Relaxed structures from a DFT study of the C54 TiSi2(001) / 4 atomic planes of bcc W(110) / C54 TiSi2(001) junction

They can include metastable forms and reference structures, such as a clean host or a free molecule. Learned potentials proposed many of the starting structures, and made any amorphous part.

The stack (80 Si, 40 Ti and 44 W atoms), relaxed in r2SCAN under constraints:
164
Lattice="8.2543 0 0 0.2361 9.5057 0 0 0 42" pbc="T T F"
Si 0.703 1.218 6.5
Si 3.483 1.159 6.5
Ti 6.22 1.188 6.505
Si 7.669 3.535 6.5
Ti 2.152 3.565 6.505
Si 4.889 3.594 6.5
Si 3.601 5.912 6.5
Ti 6.338 5.941 6.505
Si 0.821 5.97 6.5
Ti 2.27 8.317 6.505
Si 5.007 8.347 6.5
Si 7.787 8.288 6.5
Ti 0 0 8.624
Si 2.737 0.029 8.629
Si 1.449 2.347 8.629
Ti 4.186 2.376 8.624
Si 6.923 2.406 8.629
Si 5.635 4.724 8.629
Ti 0.118 4.753 8.624
Si 2.855 4.782 8.629
Si 1.567 7.1 8.629
Ti 4.304 7.129 8.624
Si 7.041 7.159 8.629
Si 5.753 9.476 8.629
Ti 4.136 0.019 10.777
Si 6.869 0.061 10.76
Ti 0.068 2.377 10.766
Si 2.792 2.423 10.777
Si 5.598 2.355 10.803
Si 1.512 4.707 10.777
Ti 4.237 4.753 10.767
Si 6.961 4.775 10.803
Si 5.69 7.068 10.76
Ti 8.422 7.111 10.777
Si 2.907 7.163 10.773
Si 1.634 9.473 10.772
Ti 6.397 8.318 12.84
Ti 2.125 1.182 12.914
Si 4.843 1.243 12.933
Si 7.661 1.157 12.893
Si 3.551 3.538 12.9
Si 0.754 3.592 12.899
Ti 2.181 5.948 12.914
Si 7.715 5.887 12.932
Si 4.899 5.973 12.894
Si 0.859 8.338 12.88
Si 3.682 8.297 12.88
Ti 6.28 3.565 13.039
Si 7.706 8.105 14.943
Si 5.09 8.534 14.946
Ti 6.389 1.234 15.022
Ti 2.153 3.563 15.003
Ti 6.172 5.895 15.022
Ti 2.271 8.315 15
Si 0.839 1.09 15.068
Si 3.466 6.037 15.071
Si 3.478 1.171 15.209
Si 4.779 3.549 15.243
Si 7.779 3.579 15.244
Si 0.824 5.955 15.21
W 0.18 1.918 17.297
W 6.282 3.56 17.343
W 4.128 5.205 17.298
W 4.846 7.794 17.282
W 7.951 8.832 17.282
W 2.411 0.103 17.374
W 5.365 0.89 17.358
W 3.268 2.675 17.372
W 1.041 4.442 17.366
W 7.195 6.231 17.359
W 1.899 7.013 17.37
W 6.399 8.316 19.537
W 3.95 0.524 19.578
W 6.967 1.402 19.554
W 1.74 2.268 19.577
W 4.766 3.13 19.576
W 7.787 3.994 19.571
W 2.569 4.845 19.576
W 5.594 5.724 19.555
W 0.357 6.598 19.57
W 3.383 7.436 19.568
W 1.162 9.187 19.567
W 2.453 0.102 21.803
W 5.47 0.98 21.779
W 0.239 1.823 21.79
W 3.257 2.693 21.82
W 6.273 3.574 21.789
W 1.044 4.412 21.786
W 4.062 5.285 21.802
W 7.087 6.164 21.781
W 1.869 7.016 21.786
W 4.889 7.879 21.781
W 7.915 8.742 21.78
W 4.054 0.614 23.999
W 7.008 1.401 23.983
W 7.757 3.996 23.987
W 2.461 4.778 23.998
W 0.361 6.568 23.991
W 3.373 7.449 24.014
W 6.388 8.334 23.984
W 1.705 2.178 24.074
W 4.81 3.215 24.075
W 5.528 5.805 24.059
W 1.221 9.092 24.06
Si 5.94 0.334 26.147
Si 0.575 5.056 26.148
Si 1.875 7.432 26.113
Si 4.876 7.462 26.113
Ti 3.03 0.272 26.335
Si 0.324 0.416 26.287
Si 6.188 4.975 26.287
Ti 3.483 5.116 26.335
Si 4.565 2.479 26.411
Ti 7.383 2.696 26.357
Si 1.948 2.908 26.413
Ti 7.502 7.448 26.354
Ti 3.375 7.447 28.318
Si 4.575 0.263 28.424
Ti 7.294 0.324 28.442
Si 1.939 5.125 28.425
Ti 7.473 5.063 28.443
Si 1.757 0.349 28.464
Si 0.541 2.673 28.477
Ti 3.257 2.694 28.517
Si 5.972 2.715 28.477
Si 4.755 5.039 28.463
Si 0.646 7.42 28.457
Si 6.103 7.474 28.457
Si 2.549 1.445 30.597
Ti 5.282 1.487 30.58
Si 8.02 1.539 30.584
Si 6.747 3.849 30.584
Ti 1.232 3.901 30.58
Si 3.964 3.943 30.597
Si 2.694 6.237 30.554
Ti 5.417 6.259 30.59
Si 8.142 6.305 30.581
Ti 1.332 8.635 30.591
Si 6.862 8.589 30.58
Si 4.056 8.657 30.554
Ti 1.164 1.506 32.733
Si 3.901 1.536 32.728
Si 6.681 1.477 32.728
Si 2.613 3.853 32.728
Ti 5.35 3.883 32.733
Si 8.087 3.912 32.728
Si 6.799 6.23 32.728
Ti 1.282 6.259 32.733
Si 4.019 6.288 32.728
Si 2.731 8.606 32.728
Ti 5.468 8.636 32.733
Si 8.205 8.665 32.728
Si 0.461 0.289 34.857
Ti 3.198 0.318 34.852
Si 5.935 0.347 34.857
Si 1.867 2.724 34.857
Si 4.647 2.665 34.857
Ti 7.384 2.694 34.852
Si 0.579 5.042 34.857
Ti 3.316 5.071 34.852
Si 6.053 5.1 34.857
Si 4.765 7.418 34.857
Ti 7.502 7.447 34.852
Si 1.985 7.477 34.857

The stack (80 Si, 40 Ti and 44 W atoms), relaxed in r2SCAN under constraints:
164
Lattice="8.2543 0 0 0.2361 9.5057 0 0 0 42" pbc="T T F"
Si 0.703 1.218 6.5
Si 3.483 1.159 6.5
Ti 6.22 1.188 6.505
Si 7.669 3.535 6.5
Ti 2.152 3.565 6.505
Si 4.889 3.594 6.5
Si 3.601 5.912 6.5
Ti 6.338 5.941 6.505
Si 0.821 5.97 6.5
Ti 2.27 8.317 6.505
Si 5.007 8.347 6.5
Si 7.787 8.288 6.5
Ti 0 0 8.624
Si 2.737 0.029 8.629
Si 1.449 2.347 8.629
Ti 4.186 2.376 8.624
Si 6.923 2.406 8.629
Si 5.635 4.724 8.629
Ti 0.118 4.753 8.624
Si 2.855 4.782 8.629
Si 1.567 7.1 8.629
Ti 4.304 7.129 8.624
Si 7.041 7.159 8.629
Si 5.753 9.476 8.629
Si 6.858 0.032 10.774
Si 5.585 2.342 10.769
Ti 0.069 2.394 10.777
Si 2.802 2.435 10.759
Si 1.531 4.731 10.803
Ti 4.255 4.753 10.765
Si 6.98 4.799 10.774
Si 5.7 7.084 10.777
Ti 8.425 7.128 10.766
Si 2.893 7.15 10.802
Si 1.623 9.443 10.759
Ti 4.355 9.486 10.775
Ti 2.091 1.189 12.838
Si 4.813 1.208 12.873
Si 7.635 1.166 12.883
Si 3.591 3.535 12.891
Si 0.775 3.62 12.931
Ti 6.311 3.557 12.907
Si 7.738 5.914 12.899
Si 4.941 5.969 12.898
Si 3.648 8.264 12.931
Ti 6.368 8.324 12.918
Si 0.83 8.35 12.892
Ti 2.214 5.942 13.038
Si 3.41 0.985 14.927
Ti 6.216 1.186 14.997
Si 0.792 1.411 14.956
Ti 2.32 3.614 15.019
Ti 6.343 5.939 15
Ti 2.104 8.276 15.021
Si 5.019 3.468 15.053
Si 7.647 8.414 15.081
Si 7.656 3.542 15.202
Si 0.715 5.929 15.236
Si 3.716 5.959 15.247
Si 5.003 8.327 15.214
W 0.544 0.642 17.281
W 3.649 1.68 17.275
W 4.369 4.273 17.294
W 2.214 5.917 17.339
W 8.316 7.56 17.296
W 6.601 2.466 17.367
W 1.303 3.243 17.353
W 7.458 5.036 17.359
W 5.23 6.801 17.372
W 3.131 8.582 17.358
W 6.086 9.377 17.371
W 2.099 1.162 19.534
W 7.335 0.292 19.565
W 5.114 2.042 19.563
W 8.141 2.88 19.567
W 2.904 3.754 19.551
W 5.929 4.633 19.573
W 0.712 5.483 19.567
W 3.732 6.346 19.575
W 6.757 7.21 19.575
W 1.531 8.076 19.553
W 4.548 8.954 19.575
W 0.582 0.735 21.777
W 3.608 1.599 21.777
W 6.628 2.462 21.784
W 1.41 3.313 21.779
W 4.435 4.191 21.8
W 7.453 5.065 21.784
W 2.225 5.903 21.789
W 5.24 6.783 21.818
W 8.258 7.654 21.787
W 3.028 8.497 21.778
W 6.044 9.374 21.8
W 2.109 1.145 23.981
W 5.125 2.028 24.013
W 8.136 2.91 23.992
W 6.036 4.702 23.998
W 0.738 5.48 23.985
W 1.489 8.075 23.982
W 4.444 8.867 23.996
W 7.277 0.385 24.057
W 2.97 3.673 24.058
W 3.689 6.264 24.077
W 6.794 7.302 24.071
Si 3.623 1.995 26.107
Si 6.624 2.025 26.114
Si 7.935 4.408 26.149
Si 2.57 9.13 26.14
Ti 5.02 4.34 26.333
Si 2.32 4.485 26.296
Si 8.183 9.044 26.274
Ti 5.472 9.184 26.332
Ti 0.998 2.013 26.352
Si 6.55 6.544 26.4
Ti 1.122 6.765 26.356
Si 3.933 6.971 26.421
Ti 5.126 2.012 28.315
Si 6.564 4.334 28.421
Ti 1.028 4.396 28.444
Ti 1.208 9.135 28.435
Si 3.927 9.195 28.421
Si 2.399 1.985 28.454
Si 7.856 2.039 28.454
Si 3.748 4.418 28.461
Si 2.528 6.745 28.478
Ti 5.247 6.764 28.515
Si 7.959 6.787 28.47
Si 6.745 9.109 28.461
Si 5.808 3.222 30.55
Si 4.445 0.802 30.55
Ti 7.169 0.824 30.587
Si 1.639 0.869 30.575
Si 0.359 3.154 30.578
Ti 3.084 3.2 30.587
Si 4.537 5.517 30.593
Si 1.754 5.611 30.582
Ti 7.27 5.559 30.575
Si 0.481 7.921 30.579
Ti 3.22 7.972 30.577
Si 5.952 8.015 30.593
Si 0.297 0.794 32.723
Ti 3.034 0.824 32.728
Si 5.771 0.853 32.723
Si 1.703 3.229 32.723
Si 4.483 3.171 32.723
Ti 7.22 3.2 32.728
Si 0.415 5.547 32.723
Ti 3.152 5.576 32.728
Si 5.889 5.606 32.723
Si 4.601 7.924 32.723
Si 1.821 7.982 32.723
Ti 7.338 7.953 32.728
Ti 1 2.012 34.848
Ti 5.186 4.388 34.848
Ti 1.118 6.765 34.848
Ti 5.304 9.141 34.848
Si 3.737 2.041 34.852
Si 6.517 1.982 34.852
Si 2.449 4.359 34.852
Si 7.923 4.418 34.852
Si 6.635 6.735 34.852
Si 3.855 6.794 34.852
Si 2.567 9.112 34.852
Si 8.041 9.17 34.852

The stack (80 Si, 40 Ti and 44 W atoms), relaxed in r2SCAN under constraints:
164
Lattice="8.2543 0 0 0.2361 9.5057 0 0 0 42" pbc="T T F"
Si 0.703 1.218 6.5
Si 3.483 1.159 6.5
Ti 6.22 1.188 6.505
Si 7.669 3.535 6.5
Ti 2.152 3.565 6.505
Si 4.889 3.594 6.5
Si 3.601 5.912 6.5
Ti 6.338 5.941 6.505
Si 0.821 5.97 6.5
Ti 2.27 8.317 6.505
Si 5.007 8.347 6.5
Si 7.787 8.288 6.5
Ti 0 0 8.624
Si 2.737 0.029 8.629
Si 1.449 2.347 8.629
Ti 4.186 2.376 8.624
Si 6.923 2.406 8.629
Si 5.635 4.724 8.629
Ti 0.118 4.753 8.624
Si 2.855 4.782 8.629
Si 1.567 7.1 8.629
Ti 4.304 7.129 8.624
Si 7.041 7.159 8.629
Si 5.753 9.476 8.629
Ti 4.235 4.723 10.73
Si 5.715 7.122 10.741
Si 6.852 0.042 10.791
Si 5.586 2.334 10.819
Si 2.78 2.39 10.777
Ti 8.306 2.369 10.769
Si 1.516 4.711 10.76
Si 6.971 4.791 10.823
Ti 0.185 7.126 10.767
Si 2.939 7.16 10.79
Si 1.646 9.465 10.786
Ti 4.369 9.491 10.801
Si 5.016 5.975 12.722
Si 7.621 1.128 12.905
Si 4.799 1.241 12.93
Si 0.688 3.636 12.862
Si 3.502 3.574 12.916
Ti 2.228 5.937 12.892
Si 7.799 5.945 12.901
Si 0.884 8.345 12.916
Ti 2.111 1.178 12.952
Ti 6.219 3.603 13.049
Si 3.693 8.181 12.951
Ti 6.4 8.318 12.959
Ti 6.238 1.313 15.048
Ti 1.976 3.574 14.962
Si 0.648 1.091 15.137
Si 7.692 3.385 15.106
Si 6.829 5.574 15.058
Ti 4.312 6.139 15.066
Ti 2.302 8.328 15.055
Si 7.952 8.445 15.147
Si 3.191 1.168 15.329
Si 4.472 3.295 15.28
Si 1.536 5.991 15.322
Si 5.443 8.502 15.412
W 0.202 4.817 17.189
W 6.205 6.572 17.324
W 4.734 1.326 17.38
W 7.77 2.169 17.356
W 2.586 3.041 17.431
W 5.531 3.957 17.404
W 3.178 5.661 17.378
W 0.985 7.449 17.372
W 4.012 8.259 17.424
W 1.667 0.494 17.455
W 7.098 9.123 17.458
W 0.139 0.05 19.648
W 3.179 0.914 19.645
W 6.206 1.786 19.613
W 0.961 2.668 19.6
W 4.007 3.515 19.598
W 7.022 4.374 19.58
W 1.758 5.239 19.582
W 4.79 6.113 19.589
W 7.806 6.942 19.597
W 2.555 7.829 19.629
W 5.594 8.692 19.62
W 4.676 1.364 21.838
W 7.711 2.215 21.832
W 2.472 3.087 21.823
W 5.509 3.942 21.821
W 0.272 4.809 21.837
W 3.286 5.682 21.817
W 6.31 6.526 21.82
W 4.085 8.273 21.846
W 7.112 9.113 21.835
W 1.643 0.491 21.852
W 1.066 7.397 21.863
W 6.208 1.775 24.041
W 3.976 3.537 24.031
W 1.875 5.317 24.029
W 4.835 6.108 24.026
W 5.583 8.708 24.036
W 3.114 1.01 24.107
W 0.962 2.652 24.061
W 7.063 4.293 24.097
W 7.775 6.878 24.118
W 2.625 7.918 24.123
W 0.284 9.477 24.058
Si 6.407 0.287 26.202
Si 2.464 2.707 26.153
Si 7.721 2.685 26.167
Si 3.753 5.076 26.182
Si 3.777 0.214 26.345
Si 6.411 5.168 26.316
Ti 1.073 0.366 26.384
Ti 5.095 2.692 26.396
Ti 0.861 5.033 26.377
Ti 5.203 7.434 26.404
Si 8.047 7.667 26.433
Si 2.412 7.247 26.484
Ti 0.968 2.694 28.363
Si 2.346 0.286 28.511
Ti 5.065 0.308 28.493
Si 7.783 0.372 28.471
Si 3.695 2.721 28.502
Si 6.492 2.667 28.5
Si 2.403 5.017 28.469
Ti 5.123 5.075 28.48
Si 7.84 5.103 28.505
Si 6.628 7.423 28.514
Si 3.807 7.465 28.532
Ti 1.081 7.446 28.562
Si 0.286 1.484 30.598
Ti 3.01 1.507 30.636
Si 5.735 1.552 30.626
Si 4.455 3.837 30.623
Si 1.649 3.904 30.598
Ti 7.179 3.882 30.634
Si 0.378 6.195 30.642
Ti 3.11 6.238 30.627
Si 5.849 6.29 30.625
Si 4.577 8.603 30.633
Si 1.793 8.693 30.642
Ti 7.314 8.652 30.624
Si 1.612 1.535 32.772
Si 4.392 1.476 32.772
Ti 7.129 1.505 32.777
Si 0.324 3.853 32.772
Ti 3.061 3.882 32.777
Si 5.798 3.911 32.772
Si 4.51 6.229 32.772
Si 1.73 6.288 32.772
Ti 7.247 6.258 32.777
Si 0.442 8.605 32.772
Ti 3.179 8.635 32.777
Si 5.916 8.664 32.772
Ti 0.909 0.317 34.897
Si 3.646 0.347 34.902
Si 6.426 0.288 34.902
Si 2.358 2.664 34.902
Ti 5.095 2.694 34.897
Si 7.832 2.723 34.902
Si 6.544 5.041 34.902
Ti 1.027 5.07 34.897
Si 3.764 5.099 34.902
Si 2.476 7.417 34.902
Ti 5.213 7.446 34.897
Si 7.95 7.476 34.902

One of the parted halves (40 Si, 20 Ti and 44 W atoms), relaxed in r2SCAN with the first 24 atoms held:
104
Lattice="8.2543 0 0 0.2361 9.5057 0 0 0 42" pbc="T T F"
Si 0.703 1.218 6.5
Si 3.483 1.159 6.5
Ti 6.22 1.188 6.505
Si 7.669 3.535 6.5
Ti 2.152 3.565 6.505
Si 4.889 3.594 6.5
Si 3.601 5.912 6.5
Ti 6.338 5.941 6.505
Si 0.821 5.97 6.5
Ti 2.27 8.317 6.505
Si 5.007 8.347 6.5
Si 7.787 8.288 6.5
Ti 0 0 8.624
Si 2.737 0.029 8.629
Si 1.449 2.347 8.629
Ti 4.186 2.376 8.624
Si 6.923 2.406 8.629
Si 5.635 4.724 8.629
Ti 0.118 4.753 8.624
Si 2.855 4.782 8.629
Si 1.567 7.1 8.629
Ti 4.304 7.129 8.624
Si 7.041 7.159 8.629
Si 5.753 9.476 8.629
Ti 4.136 0.019 10.776
Si 6.869 0.06 10.76
Ti 0.067 2.376 10.766
Si 2.793 2.422 10.776
Si 5.598 2.354 10.803
Si 1.512 4.707 10.776
Ti 4.237 4.753 10.766
Si 6.961 4.774 10.803
Si 5.69 7.069 10.759
Ti 8.423 7.11 10.776
Si 2.907 7.161 10.771
Si 1.633 9.473 10.771
Ti 6.398 8.317 12.839
Ti 2.122 1.181 12.911
Si 4.841 1.242 12.931
Si 7.659 1.156 12.893
Si 3.551 3.539 12.898
Si 0.755 3.59 12.898
Ti 2.184 5.947 12.911
Si 7.718 5.886 12.931
Si 4.901 5.972 12.893
Si 0.86 8.337 12.877
Si 3.681 8.297 12.877
Ti 6.28 3.564 13.038
Si 7.711 8.1 14.943
Si 5.085 8.531 14.942
Ti 6.383 1.232 15.017
Ti 2.153 3.563 14.999
Ti 6.177 5.894 15.017
Ti 2.271 8.316 14.993
Si 0.836 1.084 15.069
Si 3.47 6.042 15.069
Si 3.472 1.168 15.204
Si 4.775 3.562 15.234
Si 7.785 3.565 15.234
Si 0.835 5.958 15.205
W 0.18 1.926 17.295
W 6.281 3.563 17.336
W 4.128 5.2 17.295
W 4.849 7.793 17.28
W 7.949 8.839 17.279
W 2.414 0.106 17.371
W 5.37 0.889 17.356
W 3.271 2.676 17.361
W 1.037 4.45 17.361
W 7.192 6.237 17.356
W 1.894 7.02 17.371
W 6.399 8.316 19.534
W 3.948 0.523 19.571
W 6.965 1.402 19.551
W 1.738 2.275 19.565
W 4.773 3.128 19.567
W 7.789 3.998 19.567
W 2.57 4.851 19.565
W 5.597 5.724 19.551
W 0.36 6.603 19.571
W 3.383 7.438 19.562
W 1.161 9.194 19.562
W 2.441 0.105 21.803
W 5.465 0.967 21.797
W 0.232 1.838 21.8
W 3.257 2.696 21.805
W 6.281 3.563 21.801
W 1.051 4.43 21.805
W 4.076 5.287 21.8
W 7.097 6.159 21.797
W 1.867 7.021 21.803
W 4.893 7.878 21.795
W 7.905 8.753 21.795
W 6.399 8.316 23.949
W 3.954 0.536 23.957
W 6.978 1.406 23.952
W 1.747 2.264 23.957
W 4.77 3.127 23.956
W 7.793 3.998 23.956
W 2.561 4.862 23.957
W 5.584 5.72 23.952
W 0.354 6.59 23.957
W 3.373 7.453 23.955
W 1.171 9.179 23.955

One of the parted halves (40 Si and 20 Ti atoms), relaxed in r2SCAN with the first 24 atoms held:
60
Lattice="8.2543 0 0 0.2361 9.5057 0 0 0 42" pbc="T T F"
Ti 1.164 1.506 32.733
Si 3.901 1.536 32.728
Si 6.681 1.477 32.728
Si 2.613 3.853 32.728
Ti 5.35 3.883 32.733
Si 8.087 3.912 32.728
Si 6.799 6.23 32.728
Ti 1.282 6.259 32.733
Si 4.019 6.288 32.728
Si 2.731 8.606 32.728
Ti 5.468 8.636 32.733
Si 8.205 8.665 32.728
Si 0.461 0.289 34.857
Ti 3.198 0.318 34.852
Si 5.935 0.347 34.857
Si 1.867 2.724 34.857
Si 4.647 2.665 34.857
Ti 7.384 2.694 34.852
Si 0.579 5.042 34.857
Ti 3.316 5.071 34.852
Si 6.053 5.1 34.857
Si 4.765 7.418 34.857
Ti 7.502 7.447 34.852
Si 1.985 7.477 34.857
Si 0.553 0.277 26.329
Ti 3.2 0.325 26.33
Si 5.841 0.341 26.336
Si 1.764 2.72 26.337
Si 4.749 2.67 26.337
Ti 7.384 2.693 26.34
Si 0.668 5.046 26.336
Ti 3.312 5.066 26.331
Si 5.963 5.111 26.328
Si 4.802 7.416 26.318
Ti 7.502 7.446 26.334
Si 1.949 7.48 26.318
Ti 7.326 0.315 28.429
Ti 3.256 2.695 28.429
Ti 7.442 5.075 28.43
Si 1.813 0.347 28.466
Si 4.582 0.287 28.471
Si 0.514 2.666 28.472
Si 5.999 2.723 28.472
Si 4.701 5.042 28.466
Si 1.93 5.102 28.47
Si 0.642 7.421 28.458
Ti 3.375 7.447 28.451
Si 6.107 7.475 28.457
Si 2.564 1.475 30.589
Ti 5.291 1.507 30.59
Si 8.017 1.536 30.59
Ti 1.222 3.882 30.59
Si 3.95 3.914 30.588
Si 6.751 3.852 30.59
Si 2.679 6.224 30.595
Ti 5.408 6.26 30.588
Si 8.137 6.297 30.585
Ti 1.342 8.634 30.588
Si 6.867 8.598 30.585
Si 4.07 8.67 30.595
